Relaxed point defects in Ca11Si9As16 (P1)

Each is one defect in a periodic cell, named by the atoms that it adds and removes. Nearby atoms may have rearranged, and its site needn't be the most stable one. Unless it was free, the lattice is the bulk crystal's, which may come from another functional.

One interstitial As atom (As49Ca33Si27, charge -2, atomic moments summing to 0.5 μB), loosely relaxed in r2SCAN:
109
Lattice="9.7833 -6.7796 0.0372 -11.5728 -6.787 -0.0237 -0.038 0.0327 -17.5772" pbc="T T T"
Ca -11.557 -6.748 -17.574
Ca -4.434 -6.739 -17.566
Ca 2.676 -6.731 -17.552
As -2.055 -8.533 -17.527
As 5.043 -8.535 -17.46
As 2.403 -1.738 -17.503
As -6.913 -5.071 -17.409
As 7.329 -5.071 -17.395
As 0.225 -5.048 -17.382
Si -3.51 -9.911 -16.346
Si 3.591 -9.912 -16.292
Si 0.951 -3.106 -16.309
Ca -7.919 -6.989 -15.371
Ca -0.803 -6.973 -15.365
As -5.356 -8.731 -15.321
As 1.756 -8.715 -15.281
Ca 6.311 -6.97 -15.332
As -0.908 -1.936 -15.301
As -0.607 -11.88 -15.128
As -3.265 -5.088 -15.144
As 3.856 -5.081 -15.108
Si -2.489 -10.608 -14.373
Si -5.145 -3.82 -14.372
Si 1.978 -3.81 -14.342
Si -6.037 -10.587 -14.021
Si 1.069 -10.596 -14.016
Si -1.581 -3.815 -14.021
As -6.852 -5.102 -13.281
As -4.178 -11.878 -13.245
As 0.29 -5.083 -13.232
As -1.836 -8.716 -13.107
As 5.307 -8.716 -13.066
Ca -4.395 -6.957 -13.046
Ca 2.749 -6.952 -12.985
As 2.633 -1.937 -13.046
Ca 0.079 -0.182 -13.03
Si -7.079 -9.871 -12.058
Si -0.002 -9.9 -12.069
Si -2.652 -3.133 -12.071
As -0.766 -11.821 -10.963
As -3.399 -5.067 -10.99
Ca -3.25 -10.181 -10.863
As 1.412 -8.51 -10.879
As -5.693 -8.44 -10.868
Ca -0.95 -6.756 -10.875
As 3.792 -5.023 -10.927
Ca -5.915 -3.452 -10.902
As -1.204 -1.741 -10.914
Ca 6.213 -6.751 -10.772
Ca -8.102 -6.705 -10.819
Ca 1.257 -3.437 -10.736
Ca 0.247 -10.18 -8.698
As 4.786 -8.521 -8.729
Ca 2.527 -6.651 -8.721
Ca 9.549 -6.743 -8.661
Ca -4.584 -6.615 -8.683
As 0.037 -5.135 -8.667
Ca -2.375 -3.335 -8.674
As -9.293 -8.325 -8.56
As -7.038 -4.923 -8.628
Ca 4.686 -3.271 -8.596
As -4.421 -11.651 -8.547
As -2.23 -8.476 -8.518
Si 6.582 -7.236 -7.709
Si -0.609 -6.999 -7.467
Si -7.795 -6.868 -7.481
Si -2.954 -10.393 -7.171
Si 3.515 -9.753 -6.998
As -5.977 -8.086 -6.574
As 1.24 -8.248 -6.485
As -0.969 -1.797 -6.464
As -0.992 -11.789 -6.412
As 3.668 -5.117 -6.371
As -3.545 -4.944 -6.354
Si 1.259 -2.872 -6.289
Si 5.415 -6.634 -5.775
Si -1.618 -6.14 -5.562
Si -8.765 -6.257 -5.481
Si 9.125 -6.55 -5.29
Si -5.21 -6.268 -5.262
Si 1.961 -6.315 -5.246
As -3.892 -10.023 -5.023
As 7.114 -5.566 -4.507
As -7.053 -5.017 -4.454
As 0.189 -4.909 -4.543
Ca -6.789 -10.004 -4.356
As 4.693 -8.414 -4.399
As 2.201 -1.527 -4.355
Ca 0.222 -10.023 -4.277
As -2.175 -8.038 -4.332
Ca -2.427 -3.171 -4.269
Si 3 -7.095 -3.315
Si -4.113 -7.01 -3.332
Si 0.355 -0.307 -3.307
As -0.708 -11.935 -2.188
As -3.406 -5.089 -2.184
As 3.75 -5.134 -2.224
Ca -3.18 -10.262 -2.147
Ca 3.899 -10.218 -2.1
As -5.555 -8.434 -2.127
As 1.509 -8.428 -2.096
Ca -7.987 -6.737 -2.111
Ca -0.877 -6.635 -2.106
Ca 1.282 -3.449 -2.107
As -1.12 -1.665 -2.104
Ca 6.14 -6.817 -2.015
Ca 0.432 -10.263 0.008
Ca -2.234 -3.479 -0.004
Ca 4.894 -3.48 -0.014

Ca in place of one Si atom (As48Ca34Si26, charge +2), loosely relaxed in r2SCAN:
108
Lattice="9.7833 -6.7796 0.0372 -11.5728 -6.787 -0.0237 -0.038 0.0327 -17.5772" pbc="T T T"
Ca 0.315 -10.28 -17.547
As -2.131 -8.554 -17.506
As 5.002 -8.544 -17.512
Ca 2.611 -6.765 -17.511
As -6.963 -5.091 -17.452
Ca 4.779 -3.469 -17.524
As 2.322 -1.79 -17.486
Ca -0.06 0.005 -17.536
As 0.136 -5.108 -17.398
As 7.273 -5.062 -17.348
Si -3.564 -9.916 -16.29
Si 3.553 -9.924 -16.331
Si 0.873 -3.174 -16.317
Ca -7.974 -7.013 -15.389
As 1.702 -8.762 -15.303
As -5.403 -8.727 -15.259
Ca -0.866 -7.023 -15.345
Ca 6.257 -7.005 -15.33
As -0.966 -1.983 -15.317
As -0.658 -11.92 -15.102
As -3.309 -5.139 -15.133
As 3.833 -5.1 -15.06
Si 1.919 -3.871 -14.36
Si -5.158 -3.828 -14.415
Si -2.517 -10.627 -14.338
Si -6.074 -10.589 -13.966
Si 1.023 -10.622 -14.016
Si -1.616 -3.861 -14.04
As -6.856 -5.1 -13.337
As 0.241 -5.139 -13.245
As 7.353 -5.099 -13.201
As -1.893 -8.755 -13.021
As 5.278 -8.759 -13.034
Ca -4.431 -6.962 -12.998
Ca 2.684 -7.036 -13.037
As 2.552 -1.995 -13.048
Ca -0.036 -0.234 -13.044
Si -2.648 -3.16 -12.08
Si -0.023 -9.939 -12.046
Si 4.353 -3.178 -11.982
Ca -8.213 -6.621 -11.196
As -0.852 -11.855 -10.978
As -3.36 -5.083 -10.973
As 1.458 -8.597 -10.852
Ca -0.907 -6.808 -10.87
Ca 6.171 -6.759 -10.903
As 3.653 -5.152 -10.949
Ca -5.884 -3.541 -10.858
Ca -3.297 -10.283 -10.768
Ca 1.166 -3.509 -10.793
As -1.281 -1.76 -10.833
As -5.874 -8.497 -10.681
As -7.032 -5.25 -8.772
Ca 0.314 -10.299 -8.719
Ca 2.516 -6.792 -8.714
Ca 9.637 -6.698 -8.684
Ca -4.277 -6.604 -8.692
As -2.082 -8.578 -8.575
Si -7.153 -7.52 -8.581
As 0.126 -5.17 -8.616
As 7.132 -5.222 -8.587
Ca 4.689 -3.716 -8.603
Ca -2.276 -3.456 -8.638
As 2.303 -1.741 -8.506
As 4.854 -8.712 -8.237
Si -0.632 -7.048 -7.587
Si 6.466 -7.095 -7.39
Si -3.173 -9.986 -6.649
As -5.929 -8.145 -6.623
As -1.383 -1.459 -6.47
As -1.236 -11.547 -6.431
As -3.353 -5.07 -6.375
As 1.283 -8.32 -6.345
Ca -8.587 -6.405 -6.276
As 3.45 -5.028 -6.322
Si 1.244 -2.835 -6.295
Si 3.588 -9.216 -6.222
Si -1.61 -6.45 -5.569
Si 5.416 -6.202 -5.522
Si -5.198 -6.163 -5.439
Si 1.843 -6.313 -5.173
Si 8.966 -6.276 -5.226
As -6.755 -4.422 -5.034
As -2.481 -8.342 -4.469
As -0.012 -5.092 -4.477
As 4.725 -8.169 -4.388
As 7.107 -5.027 -4.418
Ca -6.931 -9.967 -4.305
Ca -2.421 -3.227 -4.272
As 2.078 -1.568 -4.298
Ca 0.139 -10.055 -4.22
Si -4.285 -7.057 -3.438
Si 0.239 -0.317 -3.354
Si 2.852 -7.052 -3.233
As -3.457 -5.184 -2.284
As -0.772 -11.972 -2.211
As -5.685 -8.427 -2.168
As 3.679 -5.154 -2.181
Ca -3.273 -10.239 -2.085
As 1.458 -8.493 -2.081
Ca -0.986 -6.786 -2.08
Ca -5.896 -3.471 -2.145
Ca 1.174 -3.484 -2.11
As -1.225 -1.66 -2.115
Ca -8.162 -6.839 -1.998
Ca 6.177 -6.693 -1.989
Ca -4.463 -6.792 -0.009
Ca -2.308 -3.524 -0.016

Ca in place of one Si atom (As48Ca34Si26, charge +4), relaxed in r2SCAN:
108
Lattice="9.7833 -6.7796 0.0372 -11.5728 -6.787 -0.0237 -0.038 0.0327 -17.5772" pbc="T T T"
Ca 0.399 -10.377 -17.559
Ca 2.695 -6.843 -17.551
Ca -2.253 -3.521 -17.553
Ca 0.005 -0.054 -17.57
As -2.058 -8.667 -17.518
Ca -4.422 -6.925 -17.538
As -6.818 -5.16 -17.466
Ca 4.803 -3.594 -17.523
As 2.386 -1.851 -17.54
As 0.218 -5.137 -17.384
As 7.325 -5.147 -17.386
Si -3.532 -10.003 -16.325
Si 3.623 -9.976 -16.337
Si 0.935 -3.19 -16.315
As 1.771 -8.79 -15.352
Ca 6.296 -7.057 -15.368
Ca -7.919 -7.047 -15.412
Ca -0.802 -7.047 -15.36
As -5.362 -8.791 -15.333
As -0.906 -1.994 -15.331
As -0.586 -11.941 -15.115
As -3.262 -5.154 -15.143
As 3.843 -5.156 -15.102
Si -2.477 -10.68 -14.381
Si -5.13 -3.864 -14.403
Si 1.964 -3.882 -14.355
Si 1.084 -10.62 -14.031
Si -1.587 -3.855 -14.039
Si 5.521 -3.856 -14.011
As 7.38 -5.153 -13.27
As -6.838 -5.128 -13.302
As 0.258 -5.131 -13.23
As -1.853 -8.771 -13.125
As 5.28 -8.751 -13.075
Ca -4.424 -7 -13.052
Ca 2.696 -7.008 -13.054
As 2.604 -1.965 -13.11
Ca 0.034 -0.215 -13.064
Si 0.016 -9.884 -12.092
Si -2.648 -3.109 -12.099
Si 4.435 -3.117 -12.077
As -0.697 -11.817 -10.995
Ca -1.041 -6.86 -11.009
Ca -8.093 -6.725 -11.047
As -3.347 -5.043 -10.953
As 3.651 -5.044 -10.993
Ca -3.305 -10.261 -10.912
As -5.762 -8.494 -10.853
Ca 6.132 -6.665 -10.924
Ca -5.909 -3.444 -10.925
Ca 1.157 -3.395 -10.868
As -1.308 -1.669 -10.869
As 1.397 -8.462 -10.849
Ca -1.953 -13.325 -8.852
As -2.28 -8.507 -8.753
Ca -4.561 -6.667 -8.801
Ca 2.502 -6.589 -8.773
Ca 0.225 -10.152 -8.708
As -9.219 -8.223 -8.685
Ca -2.363 -3.386 -8.69
Ca 4.627 -3.433 -8.695
As 7.151 -4.986 -8.569
As 4.905 -8.469 -8.549
As -6.784 -4.644 -8.254
As 0.403 -4.396 -8.11
Si 6.474 -6.944 -7.562
Si -7.655 -6.803 -7.546
Si -3.527 -9.54 -7.008
Ca -0.999 -6.7 -6.963
Si 0.868 -2.361 -7.038
Si 3.512 -9.321 -6.766
As 1.354 -8.351 -6.559
As -5.869 -8.256 -6.633
As -1.387 -1.377 -6.584
As -0.911 -11.802 -6.375
As 3.54 -5.138 -6.35
As -3.494 -5.119 -6.233
Si -8.871 -6.367 -5.634
Si 5.404 -6.408 -5.583
Si -5.29 -6.39 -5.3
Si 1.846 -6.405 -5.273
Si 8.979 -6.241 -5.251
As 1.913 -1.696 -4.779
As 4.625 -8.498 -4.644
As -2.364 -8.387 -4.474
Si -2.161 -6.037 -4.412
As -7.169 -5.291 -4.393
As 7.051 -5.208 -4.411
Ca 4.679 -3.303 -4.361
Ca -2.43 -3.032 -4.394
Ca 0.287 -10.091 -4.287
As 0.017 -5.146 -4.34
Si -4.328 -7.37 -3.425
Si 2.883 -7.209 -3.366
Si 0.212 -0.411 -3.434
As -3.331 -5.355 -2.438
As -0.725 -12.097 -2.302
As 3.725 -5.295 -2.306
Ca -5.874 -3.569 -2.181
Ca -3.198 -10.362 -2.123
As -5.678 -8.632 -2.104
As 1.557 -8.617 -2.103
Ca 1.246 -3.576 -2.101
As -1.163 -1.772 -2.143
Ca -8.037 -6.84 -1.991
Ca 6.219 -6.792 -1.97
Ca -0.782 -6.943 -1.855
As 5.111 -8.676 0.011

Ca in place of one Si atom (As48Ca34Si26, charge -2), loosely relaxed in r2SCAN:
108
Lattice="9.7833 -6.7796 0.0372 -11.5728 -6.787 -0.0237 -0.038 0.0327 -17.5772" pbc="T T T"
Ca -4.482 -6.775 -17.563
As -2.104 -8.569 -17.525
As 5.024 -8.547 -17.49
As 2.358 -1.774 -17.539
As -6.947 -5.105 -17.417
As 0.179 -5.088 -17.42
As 7.277 -5.098 -17.405
Si -3.546 -9.953 -16.348
Si 3.58 -9.938 -16.312
Si 0.925 -3.157 -16.337
Ca -7.952 -7.033 -15.385
Ca -0.822 -7.004 -15.383
Ca 6.292 -7.008 -15.354
As -5.383 -8.769 -15.319
As 1.735 -8.76 -15.303
As -0.928 -1.98 -15.324
As -0.615 -11.928 -15.151
As -3.281 -5.133 -15.152
As 3.83 -5.125 -15.134
Si -2.489 -10.653 -14.396
Si -5.157 -3.864 -14.39
Si 1.959 -3.848 -14.361
Si 1.069 -10.647 -14.037
Si -1.595 -3.856 -14.037
Si 5.516 -3.855 -14.017
As -6.85 -5.143 -13.281
As 0.275 -5.125 -13.256
As 7.39 -5.134 -13.258
As -1.826 -8.77 -13.116
As 5.3 -8.768 -13.073
Ca 0.069 -0.245 -13.053
Ca -4.404 -7.008 -13.044
Ca 2.736 -6.998 -13.029
As 2.622 -1.982 -13.048
Si 0.023 -9.945 -12.085
Si -2.637 -3.169 -12.073
Si 4.467 -3.17 -12.05
As -0.729 -11.886 -11.011
As -3.39 -5.107 -11
As 3.723 -5.087 -10.952
Ca -3.22 -10.273 -10.891
As -5.696 -8.557 -10.873
As 1.461 -8.561 -10.906
Ca -0.937 -6.811 -10.876
Ca 6.188 -6.807 -10.892
As -1.192 -1.785 -10.883
Ca -8.066 -6.775 -10.808
Ca -5.877 -3.502 -10.839
Ca 1.221 -3.521 -10.749
Ca -1.946 -13.416 -8.72
Ca 0.28 -10.232 -8.721
As -2.154 -8.523 -8.724
As 5.056 -8.458 -8.709
Ca -4.573 -6.769 -8.708
Ca 2.575 -6.742 -8.709
As 7.115 -5.097 -8.7
Ca -2.332 -3.486 -8.7
As 0.064 -5.217 -8.621
As -7.041 -5.1 -8.634
Ca 4.727 -3.393 -8.596
As 2.267 -1.598 -8.469
Si -0.65 -7.139 -7.515
Si 6.488 -7.049 -7.534
Si -7.859 -6.877 -7.315
Si -3.391 -10.167 -7.128
Si 1.023 -2.652 -6.569
As -1.363 -11.458 -6.543
Ca 3.768 -10.025 -6.54
As 1.219 -8.284 -6.5
As -6.014 -8.167 -6.547
As -1.375 -1.445 -6.497
As -3.516 -5.141 -6.359
As 3.548 -5.088 -6.339
Si 5.412 -6.376 -5.569
Si -1.683 -6.452 -5.55
Si -8.953 -6.104 -5.389
Si 1.844 -6.348 -5.259
Si 8.965 -6.214 -5.259
Si -5.218 -6.386 -5.236
As -0.018 -5.122 -4.49
As 7.049 -5.071 -4.492
As 2.073 -1.521 -4.464
As -6.992 -5.065 -4.435
Ca 0.159 -10.129 -4.322
Ca -6.874 -10.008 -4.329
As -2.393 -8.339 -4.332
As 4.762 -8.291 -4.319
Ca -2.419 -3.27 -4.292
Si 0.265 -0.279 -3.393
Si -4.151 -7.117 -3.31
Si 2.901 -7.106 -3.323
As -0.802 -11.956 -2.182
Ca -3.26 -10.258 -2.158
As -3.435 -5.16 -2.204
As 3.66 -5.167 -2.225
Ca 1.196 -3.481 -2.167
As -1.181 -1.67 -2.169
As -5.655 -8.464 -2.113
As 1.478 -8.505 -2.123
Ca -0.962 -6.799 -2.13
Ca 6.149 -6.762 -2.115
Ca -8.078 -6.739 -2.144
Ca -5.895 -3.475 -2.123
Ca 0.388 -10.306 -0.008
Ca 2.665 -6.815 0.003
Ca -2.271 -3.514 -0.032
Ca 4.833 -3.525 -0.009
Ca -0.004 -0.038 -0.006

Ca in place of one Si atom (As48Ca34Si26, charge +3, atomic moments summing to 0.5 μB), loosely relaxed in r2SCAN:
108
Lattice="9.7833 -6.7796 0.0372 -11.5728 -6.787 -0.0237 -0.038 0.0327 -17.5772" pbc="T T T"
Ca -2.258 -3.506 -17.558
Ca -0.004 -0.036 -17.573
As -2.065 -8.659 -17.517
Ca -4.427 -6.911 -17.539
Ca 2.687 -6.822 -17.541
As -6.82 -5.148 -17.478
Ca 4.798 -3.571 -17.525
As 2.378 -1.826 -17.546
As 0.207 -5.125 -17.384
As 7.314 -5.14 -17.4
Si -3.538 -10.003 -16.327
Si 3.623 -9.965 -16.344
Si 0.934 -3.177 -16.318
Ca -7.924 -7.042 -15.409
Ca -0.809 -7.04 -15.358
Ca 6.294 -7.047 -15.371
As -5.366 -8.79 -15.328
As 1.766 -8.789 -15.349
As -0.911 -1.989 -15.331
As -3.266 -5.151 -15.15
As -0.587 -11.935 -15.123
As 3.835 -5.151 -15.11
Si -2.484 -10.684 -14.381
Si -5.136 -3.863 -14.408
Si 1.964 -3.866 -14.353
Si 1.085 -10.625 -14.027
Si -1.587 -3.857 -14.043
Si 5.519 -3.865 -14.012
As 7.378 -5.161 -13.264
As -6.832 -5.132 -13.304
As 0.261 -5.128 -13.231
As -1.846 -8.776 -13.134
As 5.284 -8.757 -13.081
As 2.613 -1.959 -13.101
Ca 0.056 -0.223 -13.055
Ca -4.411 -7.008 -13.042
Ca 2.705 -7.011 -13.048
Si 0.014 -9.895 -12.086
Si -2.643 -3.115 -12.1
Si 4.431 -3.132 -12.079
As -0.723 -11.826 -11.005
Ca -1.041 -6.869 -10.998
As -3.331 -5.05 -10.955
As 3.651 -5.061 -10.987
Ca -3.299 -10.249 -10.914
As -5.763 -8.522 -10.867
Ca -8.052 -6.659 -10.937
Ca 6.115 -6.706 -10.903
Ca -5.887 -3.453 -10.899
Ca 1.173 -3.386 -10.853
As -1.3 -1.68 -10.871
As 1.406 -8.474 -10.846
Ca -1.943 -13.34 -8.846
As -2.268 -8.514 -8.781
Ca -4.576 -6.696 -8.812
Ca 0.236 -10.169 -8.709
As -9.264 -8.314 -8.686
Ca 2.534 -6.619 -8.728
Ca -2.367 -3.394 -8.688
Ca 4.635 -3.448 -8.699
As 7.149 -5.008 -8.605
As 4.923 -8.48 -8.505
As -6.937 -4.889 -8.508
As 0.366 -4.444 -8.097
Si -7.684 -6.903 -7.594
Si 6.463 -6.949 -7.554
Si -3.494 -9.607 -7.051
Si 0.852 -2.435 -7.022
Ca -0.991 -6.771 -6.927
Si 3.603 -9.41 -6.627
As -5.878 -8.284 -6.636
As -1.38 -1.383 -6.576
As 1.415 -8.376 -6.533
As -0.907 -11.794 -6.386
As 3.546 -5.109 -6.335
As -3.497 -5.109 -6.239
Si -8.867 -6.376 -5.683
Si 5.426 -6.361 -5.562
Si -5.296 -6.395 -5.332
Si 1.863 -6.412 -5.271
Si 8.987 -6.23 -5.257
As 1.908 -1.691 -4.778
As 4.668 -8.379 -4.527
As -7.17 -5.265 -4.461
As -2.352 -8.361 -4.423
Si -2.161 -6.013 -4.407
As 7.089 -5.135 -4.435
Ca -2.443 -3.014 -4.388
Ca 0.287 -10.074 -4.294
As 0.02 -5.133 -4.347
Ca 4.676 -3.284 -4.348
Si -4.336 -7.343 -3.434
Si 0.215 -0.395 -3.437
Si 2.899 -7.143 -3.33
As -3.344 -5.327 -2.438
As -0.729 -12.077 -2.302
As 3.709 -5.227 -2.258
Ca -5.88 -3.543 -2.198
Ca -3.211 -10.345 -2.126
As -5.683 -8.602 -2.106
As 1.559 -8.586 -2.106
Ca 1.226 -3.556 -2.1
As -1.171 -1.744 -2.145
Ca -8.038 -6.812 -2.023
Ca 6.195 -6.771 -2.028
Ca -0.792 -6.929 -1.861
Ca 0.439 -10.393 0.008
As 5.106 -8.656 0.005

Ca in place of one Si atom (As48Ca34Si26, charge +1, atomic moments summing to 0.4 μB), loosely relaxed in r2SCAN:
108
Lattice="9.7833 -6.7796 0.0372 -11.5728 -6.787 -0.0237 -0.038 0.0327 -17.5772" pbc="T T T"
Ca 0.317 -10.28 -17.557
Ca -0.055 0.007 -17.553
As -2.129 -8.558 -17.511
As 5.012 -8.538 -17.494
Ca 2.618 -6.766 -17.526
Ca 4.778 -3.467 -17.543
As 2.338 -1.765 -17.529
As -6.962 -5.09 -17.44
As 0.15 -5.101 -17.398
As 7.269 -5.066 -17.361
Si -3.564 -9.923 -16.299
Si 3.558 -9.924 -16.323
Si 0.897 -3.152 -16.336
Ca -7.974 -7.012 -15.398
Ca -0.86 -7.016 -15.352
As 1.708 -8.753 -15.302
As -5.4 -8.727 -15.264
Ca 6.271 -6.993 -15.326
As -0.953 -1.977 -15.321
As -0.656 -11.914 -15.105
As -3.304 -5.132 -15.129
As 3.838 -5.091 -15.061
Si 1.927 -3.854 -14.366
Si -5.155 -3.821 -14.404
Si -2.522 -10.628 -14.339
Si -6.068 -10.583 -13.961
Si 1.027 -10.618 -14.019
Si -1.607 -3.852 -14.037
As -6.854 -5.094 -13.324
As 0.253 -5.131 -13.249
As 7.353 -5.098 -13.187
As -1.887 -8.749 -13.032
As 5.29 -8.749 -13.034
Ca -4.432 -6.958 -12.997
Ca 2.697 -7.024 -13.027
As 2.559 -1.983 -13.044
Ca -0.029 -0.227 -13.04
Si -2.639 -3.152 -12.074
Si -0.018 -9.931 -12.048
Si 4.359 -3.165 -11.977
Ca -8.201 -6.609 -11.167
As -0.839 -11.845 -10.975
As -3.362 -5.079 -10.973
As 1.457 -8.587 -10.852
Ca -0.912 -6.806 -10.864
As 3.674 -5.137 -10.935
Ca -3.289 -10.267 -10.782
Ca 6.16 -6.788 -10.811
Ca -5.868 -3.509 -10.842
Ca 1.177 -3.512 -10.776
As -1.254 -1.76 -10.837
As -5.869 -8.483 -10.675
Ca 0.312 -10.282 -8.705
Ca 2.511 -6.781 -8.692
Ca 9.659 -6.694 -8.682
Ca -4.279 -6.593 -8.668
As -7.019 -5.221 -8.72
As -2.094 -8.574 -8.588
Si -7.151 -7.505 -8.555
As 0.092 -5.175 -8.615
As 7.197 -5.14 -8.576
Ca 4.704 -3.703 -8.583
Ca -2.301 -3.429 -8.636
As 2.313 -1.734 -8.52
As 4.916 -8.582 -8.368
Si -0.634 -7.063 -7.555
Si 6.485 -7.051 -7.445
Si -3.157 -10.019 -6.704
As -5.922 -8.168 -6.618
As -1.388 -1.455 -6.478
As -1.229 -11.56 -6.431
As 1.249 -8.316 -6.379
Si 3.568 -9.417 -6.295
As -3.446 -5.04 -6.347
As 3.448 -5.031 -6.316
Si 1.204 -2.844 -6.294
Ca -8.595 -6.431 -6.241
Si -1.665 -6.417 -5.575
Si 5.399 -6.259 -5.547
Si -5.26 -6.192 -5.366
Si 1.828 -6.332 -5.198
Si 8.96 -6.28 -5.226
As -6.875 -4.609 -4.744
As -2.453 -8.333 -4.452
As -0.019 -5.078 -4.503
As 4.68 -8.237 -4.44
As 7.078 -5.072 -4.417
Ca -6.925 -9.982 -4.307
Ca -2.438 -3.222 -4.273
As 2.051 -1.607 -4.297
Ca 0.157 -10.063 -4.228
Si -4.263 -7.08 -3.421
Si 0.236 -0.32 -3.354
Si 2.855 -7.075 -3.265
As -3.448 -5.188 -2.27
As -0.8 -11.966 -2.213
As -5.683 -8.44 -2.157
As 3.675 -5.171 -2.201
Ca -3.279 -10.243 -2.109
As 1.46 -8.493 -2.082
Ca -0.983 -6.786 -2.102
Ca -8.101 -6.732 -2.147
Ca -5.882 -3.47 -2.121
Ca 1.174 -3.49 -2.119
As -1.228 -1.667 -2.116
Ca 6.16 -6.72 -2.011
Ca -4.462 -6.794 -0.009
Ca -2.3 -3.526 -0.018

Ca in place of one Si atom (As48Ca34Si26, charge -1, atomic moments summing to 0.4 μB), loosely relaxed in r2SCAN:
108
Lattice="9.7833 -6.7796 0.0372 -11.5728 -6.787 -0.0237 -0.038 0.0327 -17.5772" pbc="T T T"
Ca -4.489 -6.779 -17.576
Ca 2.632 -6.771 -17.558
As -2.106 -8.565 -17.543
As 5.018 -8.555 -17.507
As 2.351 -1.78 -17.54
As -6.951 -5.1 -17.436
As 0.168 -5.098 -17.423
As 7.289 -5.093 -17.405
Si -3.541 -9.945 -16.347
Si 3.579 -9.939 -16.316
Si 0.912 -3.163 -16.34
Ca -7.953 -7.024 -15.391
Ca -0.831 -7.016 -15.382
Ca 6.288 -7.012 -15.359
As -5.384 -8.764 -15.325
As 1.735 -8.762 -15.301
As -0.932 -1.981 -15.324
As -0.62 -11.92 -15.14
As -3.285 -5.136 -15.146
As 3.832 -5.129 -15.128
Si -2.492 -10.641 -14.386
Si -5.159 -3.859 -14.389
Si 1.956 -3.854 -14.37
Si 1.067 -10.642 -14.026
Si -1.598 -3.855 -14.034
Si 5.518 -3.851 -14.02
As -6.852 -5.137 -13.277
As 0.271 -5.135 -13.263
As 7.39 -5.129 -13.254
As -1.825 -8.765 -13.097
As 5.299 -8.761 -13.071
As 2.62 -1.984 -13.065
Ca -4.402 -7.009 -13.039
Ca 2.732 -7.008 -13.016
Ca 0.064 -0.236 -13.046
Si 0.019 -9.945 -12.07
Si -2.641 -3.158 -12.072
Si 4.466 -3.161 -12.058
As -0.736 -11.879 -10.981
As -3.391 -5.096 -10.989
As 3.741 -5.086 -10.952
Ca -3.229 -10.261 -10.872
As 1.447 -8.561 -10.873
As -5.706 -8.547 -10.868
Ca -0.94 -6.796 -10.864
Ca 6.205 -6.771 -10.863
As -1.197 -1.773 -10.876
Ca -8.079 -6.774 -10.849
Ca -5.872 -3.479 -10.846
Ca 1.221 -3.52 -10.792
Ca -1.909 -13.457 -8.715
Ca 0.277 -10.23 -8.698
As -2.154 -8.516 -8.679
As 5.048 -8.415 -8.704
Ca -4.568 -6.746 -8.737
Ca 2.563 -6.726 -8.717
Ca -2.358 -3.46 -8.702
As 0.066 -5.166 -8.613
As -7.048 -5.111 -8.644
As 7.201 -5.045 -8.611
Ca 4.73 -3.426 -8.636
As 2.268 -1.672 -8.527
Si -0.652 -7.085 -7.508
Si -7.788 -6.998 -7.455
Si 6.499 -7.023 -7.527
Si -3.256 -10.089 -7.008
As -5.939 -8.228 -6.564
Si 0.988 -2.73 -6.604
Ca 3.753 -10.004 -6.549
As 1.199 -8.255 -6.503
As -1.379 -1.469 -6.494
As -1.059 -11.686 -6.37
As -3.563 -5.109 -6.362
As 3.545 -5.08 -6.339
Si -1.705 -6.401 -5.557
Si 5.414 -6.368 -5.567
Si -8.9 -6.261 -5.562
Si -5.263 -6.382 -5.264
Si 1.841 -6.331 -5.254
Si 8.957 -6.279 -5.218
As -7.111 -5.087 -4.484
As -0.024 -5.088 -4.494
As 7.076 -5.066 -4.497
As 2.025 -1.518 -4.484
As -2.427 -8.326 -4.4
Ca -6.895 -10.012 -4.332
Ca 0.174 -10.009 -4.272
As 4.755 -8.277 -4.311
Ca -2.441 -3.255 -4.289
Si -4.19 -7.112 -3.334
Si 2.899 -7.09 -3.32
Si 0.23 -0.307 -3.349
As -0.787 -11.955 -2.224
Ca -3.267 -10.261 -2.153
As -3.461 -5.161 -2.237
As 3.66 -5.155 -2.229
As -5.666 -8.472 -2.136
As 1.473 -8.48 -2.106
Ca -8.091 -6.757 -2.123
Ca -0.981 -6.777 -2.135
Ca 6.149 -6.752 -2.103
Ca -5.913 -3.471 -2.135
Ca 1.187 -3.494 -2.14
As -1.193 -1.693 -2.136
Ca 0.382 -10.305 0.003
Ca -2.286 -3.529 -0.017
Ca 4.835 -3.526 -0.004
Ca 0.004 -0.03 0.002
